Relaxed surfaces of CrZn13O14 (P1)

Miller indices refer to the conventional cell with roughly a = 8.6 Å, b = 8.6 Å, c = 6.2 Å, alpha = 113.6°, beta = 60.1°, gamma = 120.1°. A slab's termination, or an adsorbate's site, needn't be the most stable one. Unless it was free, the lattice is the bulk crystal's, which may come from another functional.

A (001) slab (4 Cr, 56 O and 52 Zn atoms, net moment 1.1 μB), relaxed in RPBE with the first 42 atoms held:
112
Lattice="8.7381 0 0 -0.082 15.3936 0 0 0 24.9786" pbc="T T F"
Zn 0.024 5.124 10.446
Zn 4.352 12.821 10.446
Zn 3.798 0.763 10.471
Zn 0.663 1.84 10.478
Zn 6.275 2.955 10.482
Zn 3.163 4.031 10.468
Zn 5.647 6.244 10.46
Zn 2.512 7.37 10.466
Zn 8.126 8.46 10.471
Zn 4.991 9.537 10.478
Zn 1.865 10.652 10.482
Zn 7.492 11.728 10.468
Zn 1.237 13.941 10.46
Zn 6.84 15.067 10.466
O 3.8 0.726 12.492
O 0.659 1.842 12.507
O 6.285 2.98 12.515
O 3.126 4.004 12.549
O 0.119 5.159 12.489
O 5.647 6.246 12.494
O 2.474 7.379 12.545
O 8.128 8.422 12.492
O 4.987 9.539 12.507
O 1.875 10.676 12.515
O 7.454 11.701 12.549
O 4.447 12.856 12.489
O 1.237 13.943 12.494
O 6.802 15.076 12.545
Zn 8.181 3.324 13.146
Cr 2.001 5.538 13.096
Zn 7.544 6.602 13.146
Zn 3.771 11.021 13.146
Cr 6.329 13.234 13.096
Zn 3.134 14.299 13.146
Zn 0.088 0.029 13.157
Zn 5.656 1.174 13.164
Zn 2.542 2.156 13.16
Zn 5.059 4.428 13.173
Zn 4.416 7.726 13.157
Zn 1.246 8.871 13.164
Zn 6.87 9.853 13.16
Zn 0.649 12.125 13.173
O 6.284 2.871 7.321
O 4.999 9.64 7.348
O 0.644 1.836 7.378
O 3.089 4.002 7.379
O 8.708 5.225 7.401
O 2.444 7.332 7.396
O 8.074 8.333 7.361
O 1.862 10.665 7.394
O 6.87 14.983 7.429
O 3.743 0.568 7.497
O 7.486 11.744 7.465
O 4.25 13.01 7.523
O 1.42 13.979 7.514
Zn 8.138 3.254 7.746
Zn 1.259 8.877 7.721
Zn 0.042 0.055 7.783
Zn 5.758 1.041 7.761
Zn 2.463 2.191 7.785
Zn 1.971 5.505 7.786
Zn 4.079 8.104 7.844
Zn 6.853 9.957 7.776
Zn 3.711 11.058 7.766
Zn 0.614 12.074 7.799
Zn 6.295 13.204 7.814
Zn 4.883 3.952 7.864
Cr 3.109 14.324 7.898
Cr 7.857 6.676 7.967
O 7.513 6.613 9.809
O 3.126 14.316 9.803
O 5.672 1.131 9.95
O 2.562 2.213 9.948
O 8.152 3.337 9.927
O 5.047 4.442 9.891
O 4.414 7.7 9.896
O 6.882 9.885 9.949
O 0.084 0.01 9.976
O 1.917 5.525 10.012
O 1.259 8.81 9.95
O 3.753 11.011 9.955
O 0.638 12.126 9.982
O 6.241 13.218 10.049
O 6.351 13.349 14.947
O 2.011 5.656 14.97
O 8.052 3.316 15.149
O 2.673 2.115 15.171
O 5.712 1.107 15.324
O 4.489 7.748 15.32
O 1.275 8.884 15.324
O 6.953 9.93 15.289
O 3.778 11.062 15.267
O 0.549 12.173 15.346
O 3.193 14.176 15.322
O 0.181 0.196 15.431
O 4.879 4.423 15.412
O 7.653 6.483 15.397
Zn 6.205 2.994 15.542
Zn 3.821 0.632 15.557
Zn 2.566 7.426 15.585
Zn 8.115 8.384 15.63
Zn 5.051 9.62 15.648
Zn 1.869 10.754 15.581
Zn 1.247 14 15.616
Zn 5.707 6.204 15.665
Zn 6.96 15.086 15.734
Zn 0.781 2.124 15.971
Zn 2.985 4.004 15.986
Zn 0.2 4.993 15.974
Zn 7.339 11.846 16.036
Zn 4.617 12.808 16.048
O 1.342 3.779 17.027

A (001) slab with N added as an adsorbate (4 Cr, 1 N, 56 O and 52 Zn atoms, net moment 1.1 μB), relaxed in RPBE with the first 57 atoms held:
113
Lattice="8.7381 0 0 -0.082 15.3936 0 0 0 24.9786" pbc="T T F"
O 1.342 3.779 6.701
Zn 2.985 4.004 7.743
Zn 7.339 11.846 7.692
Zn 4.617 12.808 7.681
Zn 0.781 2.124 7.758
Zn 0.2 4.993 7.755
Zn 6.96 15.086 7.995
Zn 5.707 6.204 8.063
Zn 2.566 7.426 8.143
Zn 8.115 8.384 8.098
Zn 5.051 9.62 8.081
Zn 1.869 10.754 8.147
Zn 1.247 14 8.113
Zn 3.821 0.632 8.172
Zn 6.205 2.994 8.187
O 0.181 0.196 8.297
O 4.879 4.423 8.316
O 7.653 6.483 8.331
O 5.712 1.107 8.405
O 4.489 7.748 8.409
O 1.275 8.884 8.404
O 6.953 9.93 8.44
O 0.549 12.173 8.382
O 3.193 14.176 8.406
O 3.778 11.062 8.461
O 2.673 2.115 8.557
O 8.052 3.316 8.58
O 2.011 5.656 8.759
O 6.351 13.349 8.781
Zn 0.088 0.029 10.572
Zn 5.656 1.174 10.565
Zn 2.542 2.156 10.569
Zn 8.181 3.324 10.583
Zn 5.059 4.428 10.556
Cr 2.001 5.538 10.633
Zn 7.544 6.602 10.582
Zn 4.416 7.726 10.572
Zn 1.246 8.871 10.565
Zn 6.87 9.853 10.569
Zn 3.771 11.021 10.583
Zn 0.649 12.125 10.556
Cr 6.329 13.234 10.633
Zn 3.134 14.299 10.582
O 3.8 0.726 11.236
O 0.659 1.842 11.222
O 6.285 2.98 11.213
O 3.126 4.004 11.179
O 0.119 5.159 11.239
O 5.647 6.246 11.234
O 2.474 7.379 11.184
O 8.128 8.422 11.236
O 4.987 9.539 11.222
O 1.875 10.676 11.213
O 7.454 11.701 11.179
O 4.447 12.856 11.239
O 1.237 13.943 11.234
O 6.802 15.076 11.184
Zn 3.825 0.794 13.313
Zn 0.683 1.865 13.326
Zn 5.601 6.233 13.318
Zn 8.149 8.49 13.32
Zn 1.184 13.938 13.336
Zn 6.296 2.949 13.359
Zn 3.19 4.013 13.43
Zn 0.071 5.086 13.353
Zn 5.01 9.563 13.36
Zn 1.884 10.652 13.363
Zn 7.512 11.716 13.43
Zn 4.399 12.794 13.363
Zn 6.866 15.066 13.648
Zn 2.541 7.365 13.656
O 0.13 0.039 13.845
O 5.669 1.144 13.849
O 5.07 4.43 13.836
O 1.93 5.497 13.771
O 4.463 7.729 13.832
O 1.259 8.84 13.844
O 0.655 12.126 13.839
O 6.261 13.197 13.77
O 2.568 2.197 13.855
O 8.174 3.318 13.872
O 6.899 9.895 13.864
O 3.761 11.017 13.857
O 7.548 6.609 13.968
O 3.133 14.307 13.969
Cr 7.511 6.607 15.873
Cr 3.123 14.312 15.867
Zn 0.107 0.099 16.047
Zn 2.536 2.25 16.034
Zn 5.075 4.397 16.048
Zn 1.966 5.494 16.012
Zn 4.468 7.775 16.047
Zn 1.323 8.834 16.035
Zn 6.842 9.958 16.047
Zn 0.632 12.078 16.041
Zn 6.274 13.196 16.038
Zn 5.714 1.131 16.054
Zn 8.122 3.231 16.067
O 2.559 7.332 16.138
Zn 3.71 10.961 16.065
N 5.927 6.299 16.236
O 6.875 15.026 16.156
O 3.748 0.548 16.306
O 3.186 4.051 16.339
O 8.636 5.305 16.268
O 8.063 8.229 16.284
O 4.242 12.986 16.276
O 1.431 13.982 16.289
O 6.258 2.932 16.444
O 5.004 9.581 16.442
O 1.843 10.636 16.435
O 7.492 11.749 16.364
O 0.699 1.881 16.463

A (001) slab (4 Cr, 56 O and 52 Zn atoms, net moment 1.1 μB), relaxed in RPBE with the first 57 atoms held:
112
Lattice="8.7381 0 0 -0.082 15.3936 0 0 0 24.9786" pbc="T T F"
O 1.342 3.779 6.701
Zn 2.985 4.004 7.743
Zn 7.339 11.846 7.692
Zn 4.617 12.808 7.681
Zn 0.781 2.124 7.758
Zn 0.2 4.993 7.755
Zn 6.96 15.086 7.995
Zn 5.707 6.204 8.063
Zn 2.566 7.426 8.143
Zn 8.115 8.384 8.098
Zn 5.051 9.62 8.081
Zn 1.869 10.754 8.147
Zn 1.247 14 8.113
Zn 3.821 0.632 8.172
Zn 6.205 2.994 8.187
O 0.181 0.196 8.297
O 4.879 4.423 8.316
O 7.653 6.483 8.331
O 5.712 1.107 8.405
O 4.489 7.748 8.409
O 1.275 8.884 8.404
O 6.953 9.93 8.44
O 0.549 12.173 8.382
O 3.193 14.176 8.406
O 3.778 11.062 8.461
O 2.673 2.115 8.557
O 8.052 3.316 8.58
O 2.011 5.656 8.759
O 6.351 13.349 8.781
Zn 0.088 0.029 10.572
Zn 5.656 1.174 10.565
Zn 2.542 2.156 10.569
Zn 8.181 3.324 10.583
Zn 5.059 4.428 10.556
Cr 2.001 5.538 10.633
Zn 7.544 6.602 10.582
Zn 4.416 7.726 10.572
Zn 1.246 8.871 10.565
Zn 6.87 9.853 10.569
Zn 3.771 11.021 10.583
Zn 0.649 12.125 10.556
Cr 6.329 13.234 10.633
Zn 3.134 14.299 10.582
O 3.8 0.726 11.236
O 0.659 1.842 11.222
O 6.285 2.98 11.213
O 3.126 4.004 11.179
O 0.119 5.159 11.239
O 5.647 6.246 11.234
O 2.474 7.379 11.184
O 8.128 8.422 11.236
O 4.987 9.539 11.222
O 1.875 10.676 11.213
O 7.454 11.701 11.179
O 4.447 12.856 11.239
O 1.237 13.943 11.234
O 6.802 15.076 11.184
Zn 3.829 0.793 13.314
Zn 0.677 1.849 13.331
Zn 6.313 2.936 13.323
Zn 3.161 4.011 13.338
Zn 0.095 5.063 13.302
Zn 5.577 6.238 13.332
Zn 8.169 8.527 13.278
Zn 5.014 9.566 13.33
Zn 4.398 12.803 13.344
Zn 1.181 13.939 13.328
Zn 2.508 7.366 13.405
Zn 1.889 10.655 13.368
Zn 7.504 11.723 13.439
Zn 6.859 15.069 13.437
O 0.097 0.028 13.837
O 2.569 2.208 13.85
O 1.944 5.515 13.792
O 0.654 12.122 13.829
O 6.26 13.219 13.769
O 5.686 1.137 13.859
O 8.172 3.324 13.871
O 5.053 4.42 13.893
O 7.525 6.607 13.905
O 4.415 7.725 13.91
O 1.276 8.823 13.857
O 6.892 9.885 13.859
O 3.773 11.016 13.855
O 3.128 14.313 13.957
Cr 7.879 6.675 15.732
Zn 4.895 3.955 15.922
Cr 3.117 14.326 15.86
Zn 0.069 0.057 16.049
Zn 2.479 2.182 16.029
Zn 1.969 5.493 16.033
Zn 4.091 8.115 15.971
Zn 6.864 9.939 16.045
Zn 0.636 12.092 16.029
Zn 6.288 13.201 16.027
Zn 5.75 1.045 16.069
Zn 8.146 3.259 16.067
Zn 1.255 8.875 16.099
Zn 3.723 11.07 16.059
O 3.752 0.574 16.294
O 7.498 11.739 16.309
O 4.26 13.011 16.277
O 1.424 13.982 16.287
O 6.882 14.988 16.346
O 0.654 1.846 16.439
O 3.102 4 16.424
O 8.703 5.227 16.353
O 2.451 7.329 16.382
O 8.072 8.32 16.4
O 1.871 10.661 16.409
O 6.292 2.874 16.486
O 5.007 9.648 16.479
